Relaxed structures: GaSb/InAs0.75P0.25 on AlAs0.125Sb0.875(001)

Each layer is strained to the substrate's lattice, and an alloy is one quasirandom cell.

Bulk InAs0.75P0.25, strained in its (001) plane (12 As, 16 In and 4 P atoms), relaxed in r2SCAN+rVV10:
32
Lattice="8.6295 0 0 0 8.6295 0 0 0 11.9141" pbc="T T T"
In 4.324 0 0.733
In 8.62 8.624 0.744
In 4.364 4.315 0.77
In 8.578 4.322 0.781
As 2.163 4.324 2.242
P 6.464 4.325 2.248
As 2.164 8.62 2.248
As 6.466 8.621 2.253
In 2.16 2.16 3.747
In 6.469 2.202 3.691
In 6.43 6.429 3.728
In 2.204 6.469 3.784
As 4.337 2.163 5.23
As 8.608 2.164 5.225
P 4.34 6.464 5.227
As 8.61 6.466 5.22
In 8.583 4.318 6.737
In 4.361 4.357 6.701
In 4.367 8.586 6.69
In 8.578 8.626 6.726
As 2.166 4.321 8.173
P 6.463 4.322 8.181
As 2.166 8.623 8.173
P 6.463 8.622 8.18
In 6.465 2.157 9.595
In 6.472 6.472 9.605
In 2.162 2.163 9.679
In 2.157 6.466 9.69
As 4.339 2.167 11.156
As 8.604 2.167 11.157
As 4.339 6.463 11.156
As 8.604 6.463 11.157

A superlattice of the two layers (18 As, 24 Ga, 24 In, 6 P and 24 Sb atoms), relaxed in r2SCAN:
96
Lattice="8.6295 0 0 0 8.6295 0 0 0 36.2283" pbc="T T T"
Ga 0.002 4.318 0.814
Ga 4.313 4.375 0.775
Ga 4.323 8.568 0.757
Ga 8.621 8.626 0.799
Sb 2.167 4.327 2.318
Sb 6.462 4.326 2.315
Sb 2.168 8.618 2.296
Sb 6.461 8.618 2.312
Ga 2.173 2.152 3.817
Ga 6.457 2.157 3.823
Ga 2.158 6.478 3.843
Ga 6.472 6.472 3.848
Sb 0.002 2.155 5.339
Sb 4.314 2.155 5.367
Sb 0.001 6.474 5.369
Sb 4.314 6.474 5.372
Ga 0 0.007 6.886
Ga 4.315 0.001 6.896
Ga 0.001 4.308 6.883
Ga 4.314 4.314 6.893
Sb 2.155 0.002 8.416
Sb 6.474 0.002 8.416
Sb 2.155 4.313 8.416
Sb 6.475 4.312 8.416
Ga 2.157 2.157 9.944
Ga 6.473 2.156 9.945
Ga 2.156 6.472 9.941
Ga 6.474 6.474 9.942
Sb 0.001 2.156 11.469
Sb 4.314 2.156 11.469
Sb 0.001 6.474 11.469
Sb 4.314 6.474 11.469
Ga 0.004 0 12.999
Ga 4.31 0.002 13.002
Ga 4.317 4.313 12.994
Ga 8.628 4.315 12.991
Sb 2.155 0.002 14.538
Sb 6.474 0.003 14.519
Sb 2.155 4.312 14.512
Sb 6.474 4.313 14.518
Ga 6.472 6.473 16.042
Ga 2.149 2.172 16.062
Ga 6.481 2.158 16.053
Ga 2.157 6.458 16.051
Sb 4.319 2.171 17.557
Sb 8.626 2.171 17.588
Sb 4.319 6.46 17.555
Sb 8.625 6.46 17.558
In 4.307 0 19.286
In 4.358 4.316 19.33
In 0.008 8.614 19.307
In 8.585 4.332 19.352
As 2.167 4.327 20.816
P 6.461 4.327 20.805
As 2.168 8.617 20.824
As 6.463 8.619 20.796
In 6.468 2.198 22.25
In 2.161 2.162 22.32
In 6.428 6.433 22.291
In 2.208 6.468 22.362
As 4.34 2.162 23.797
As 8.604 2.164 23.79
P 4.343 6.465 23.799
As 8.608 6.467 23.785
In 8.582 4.319 25.304
In 4.363 4.355 25.272
In 4.367 8.587 25.263
In 8.577 8.626 25.294
As 2.165 4.32 26.743
As 2.164 8.624 26.744
P 6.464 8.623 26.749
P 6.465 4.321 26.751
In 6.467 2.157 28.166
In 6.472 6.473 28.175
In 2.162 2.163 28.253
In 2.157 6.466 28.262
As 4.342 2.166 29.727
As 8.602 2.165 29.729
As 4.342 6.464 29.728
As 8.601 6.464 29.728
In 4.332 0.001 31.222
In 8.613 8.623 31.232
In 4.37 4.315 31.256
In 8.572 4.322 31.265
As 2.162 4.324 32.714
P 6.465 4.323 32.745
As 2.164 8.62 32.722
As 6.466 8.622 32.757
In 2.161 2.161 34.215
In 6.467 2.204 34.199
In 6.431 6.427 34.232
In 2.2 6.468 34.249
As 4.319 2.166 35.736
As 8.625 2.165 35.73
P 4.319 6.462 35.722
As 8.626 6.464 35.725
